Relaxed structures from a DFT study of an adlayer of SiH on Ni-terminated δ-Ni2Si(100) (axes b < a < c)

They can include metastable forms and reference structures, such as a clean host or a free molecule. Learned potentials proposed many of the starting structures, and made any amorphous part.

A slab (H18Ni48Si42), relaxed in rev-vdW-DF2 with the first 32 atoms held:
108
Lattice="10.2355 0 0 -0.551 10.2207 0 0 0 25" pbc="T T F"
Ni 0.311 1.679 6
Ni 7.85 4.234 6
Ni 5.154 6.789 6
Ni 2.457 9.344 6
Ni 4.737 0.949 6.646
Ni 2.041 3.504 6.646
Ni 9.58 6.059 6.646
Ni 6.883 8.614 6.646
Si 9.008 0.055 6.872
Si 6.311 2.61 6.872
Si 3.615 5.165 6.872
Si 0.918 7.72 6.872
Si 2.542 1.332 7.232
Si -0.155 3.887 7.232
Si 7.384 6.443 7.232
Si 4.687 8.998 7.232
Ni 8.507 2.226 7.459
Ni 5.81 4.782 7.459
Ni 3.114 7.337 7.459
Ni 0.417 9.892 7.459
Ni 6.777 0.401 8.104
Ni 4.081 2.956 8.104
Ni 1.384 5.511 8.104
Ni 8.923 8.067 8.104
Ni 0.762 2.154 8.508
Ni 8.3 4.709 8.508
Ni 5.604 7.264 8.508
Ni 2.907 9.819 8.508
Ni 9.268 0.329 9.154
Ni 6.571 2.884 9.154
Ni 3.874 5.439 9.154
Ni 1.178 7.994 9.154
Si 4.987 1.205 9.257
Si 9.83 6.315 9.257
Si 2.314 3.778 9.409
Si 7.157 8.888 9.409
Si 8.799 2.53 9.618
Si 3.406 7.641 9.618
Si 6.056 5.037 9.767
Si 0.663 10.148 9.767
Ni 2.784 1.566 9.913
Ni 0.148 4.174 9.937
Ni 7.627 6.676 9.913
Ni 4.99 9.284 9.937
Ni 4.44 3.452 10.594
Ni 9.282 8.562 10.594
Ni 7.365 0.955 10.697
Ni 1.972 6.066 10.697
Ni 0.134 1.676 11.073
Ni 8.056 4.148 11.135
Ni 4.976 6.787 11.073
Ni 2.662 9.259 11.135
Ni 4.945 1.038 11.554
Ni 9.787 6.148 11.554
Si 6.341 2.832 11.678
Si 0.947 7.942 11.678
Ni 2.096 3.244 11.784
Ni 6.939 8.354 11.784
Si 3.662 5.097 12.006
Si 8.504 10.208 12.006
Si 2.812 1.07 12.122
Si 7.654 6.18 12.122
Si -0.107 3.962 12.192
Si 4.736 9.072 12.191
Ni 6.931 0.25 13.101
Ni 1.538 5.36 13.101
Ni 8.784 2.192 13.238
Ni 3.391 7.303 13.238
Si 0.811 1.717 13.279
Ni 4.488 3.09 13.26
Si 5.653 6.827 13.278
Ni 9.331 8.201 13.26
Ni 6.761 4.442 13.476
Ni 1.368 9.553 13.476
Si 2.38 3.5 14.112
Si 7.223 8.61 14.111
Si 6.52 2.189 14.151
Si 1.127 7.3 14.151
Si 8.568 3.868 14.791
Si 3.174 8.979 14.791
Si 4.899 4.518 14.907
Si -0.494 9.628 14.907
Si 0.303 5.05 14.977
Si 5.145 10.16 14.977
Si 2.129 0.856 15.116
Si 6.972 5.967 15.115
Si 4.213 1.771 15.156
Si 9.055 6.882 15.156
Si 9.151 1.376 15.402
Si 3.758 6.486 15.402
H 6.599 2.417 15.64
H 2.337 3.575 15.626
H 1.205 7.527 15.64
H 7.179 8.685 15.626
H 8.021 0.987 16.311
H 10.111 2.12 16.29
H 8.207 3.721 16.256
H 5.291 3.99 16.256
H 2.628 6.098 16.311
H 4.719 7.231 16.29
H 2.814 8.832 16.256
H -0.103 9.1 16.257
H 0.808 4.923 16.386
H 5.65 10.033 16.386
H 1.717 0.807 16.556
H 4.213 2.265 16.573
H 6.559 5.918 16.555
H 9.055 7.375 16.573

A slab (H18Ni48Si42), relaxed in rev-vdW-DF2 with the first 32 atoms held:
108
Lattice="10.2355 0 0 -0.551 10.2207 0 0 0 25" pbc="T T F"
Ni 0.311 1.679 6
Ni 7.85 4.234 6
Ni 5.154 6.789 6
Ni 2.457 9.344 6
Ni 4.737 0.949 6.646
Ni 2.041 3.504 6.646
Ni 9.58 6.059 6.646
Ni 6.883 8.614 6.646
Si 9.008 0.055 6.872
Si 6.311 2.61 6.872
Si 3.615 5.165 6.872
Si 0.918 7.72 6.872
Si 2.542 1.332 7.232
Si -0.155 3.887 7.232
Si 7.384 6.443 7.232
Si 4.687 8.998 7.232
Ni 8.507 2.226 7.459
Ni 5.81 4.782 7.459
Ni 3.114 7.337 7.459
Ni 0.417 9.892 7.459
Ni 6.777 0.401 8.104
Ni 4.081 2.956 8.104
Ni 1.384 5.511 8.104
Ni 8.923 8.067 8.104
Ni 0.762 2.154 8.508
Ni 8.3 4.709 8.508
Ni 5.604 7.264 8.508
Ni 2.907 9.819 8.508
Ni 9.268 0.329 9.154
Ni 6.571 2.884 9.154
Ni 3.874 5.439 9.154
Ni 1.178 7.994 9.154
Si 4.991 1.244 9.357
Si 2.312 3.768 9.35
Si 9.833 6.355 9.357
Si 7.154 8.878 9.35
Si 8.755 2.503 9.722
Si 6.076 5.068 9.666
Si 3.361 7.613 9.722
Si 0.683 10.179 9.667
Ni 0.103 4.18 9.828
Ni 4.946 9.29 9.828
Ni 2.808 1.606 9.943
Ni 7.65 6.716 9.943
Ni 7.213 0.802 10.637
Ni 1.819 5.912 10.637
Ni 4.6 3.477 10.72
Ni 9.443 8.587 10.721
Ni 0.426 1.738 10.956
Ni 5.268 6.847 10.956
Ni 7.749 4.282 11.135
Ni 2.357 9.392 11.133
Ni 4.671 0.993 11.683
Ni 2.09 3.531 11.683
Ni 9.513 6.103 11.682
Ni 6.933 8.642 11.683
Si 6.316 2.529 11.871
Si 0.923 7.639 11.871
Si -0.159 3.931 12.028
Si 3.673 5.095 12.003
Si 4.684 9.042 12.028
Si 8.516 10.206 12.002
Si 2.425 1.231 12.202
Ni 8.574 2.185 12.157
Si 7.267 6.342 12.203
Ni 3.181 7.295 12.156
Ni 5.702 4.463 13.295
Ni 0.309 9.573 13.295
Ni 6.619 0.301 13.354
Si 0.165 1.62 13.394
Ni 1.226 5.41 13.355
Si 5.006 6.731 13.394
Ni 3.715 2.805 13.46
Ni 8.558 7.914 13.461
Si 7.879 3.809 13.606
Si 2.486 8.919 13.605
Si 1.638 3.296 14.163
Si 6.481 8.407 14.163
Si 5.632 2.065 14.311
Si 0.238 7.174 14.311
Si 9.681 4.812 14.732
Si 4.288 9.922 14.731
H 7.825 2.706 14.809
H 2.433 7.815 14.81
H 9.483 1.754 14.912
H 4.09 6.863 14.911
Si 8.081 0.951 15.067
Si 2.687 6.062 15.067
Si 4.223 4.345 15.242
Si 9.066 9.455 15.242
Si 3.348 1.497 15.294
Si 8.19 6.607 15.294
Si 6.465 5.082 15.424
Si 1.072 10.192 15.424
H 1.641 3.315 15.689
H 6.484 8.426 15.688
H 5.929 2.349 15.753
H 0.535 7.459 15.752
H 9.871 4.078 16.035
H 4.478 9.187 16.033
H 7.133 4.115 16.385
H 1.741 9.225 16.384
H 7.546 1.086 16.476
H 2.153 6.195 16.477
H 4.247 3.649 16.569
H 9.089 8.759 16.569
H 3.569 1.859 16.727
H 8.412 6.97 16.727
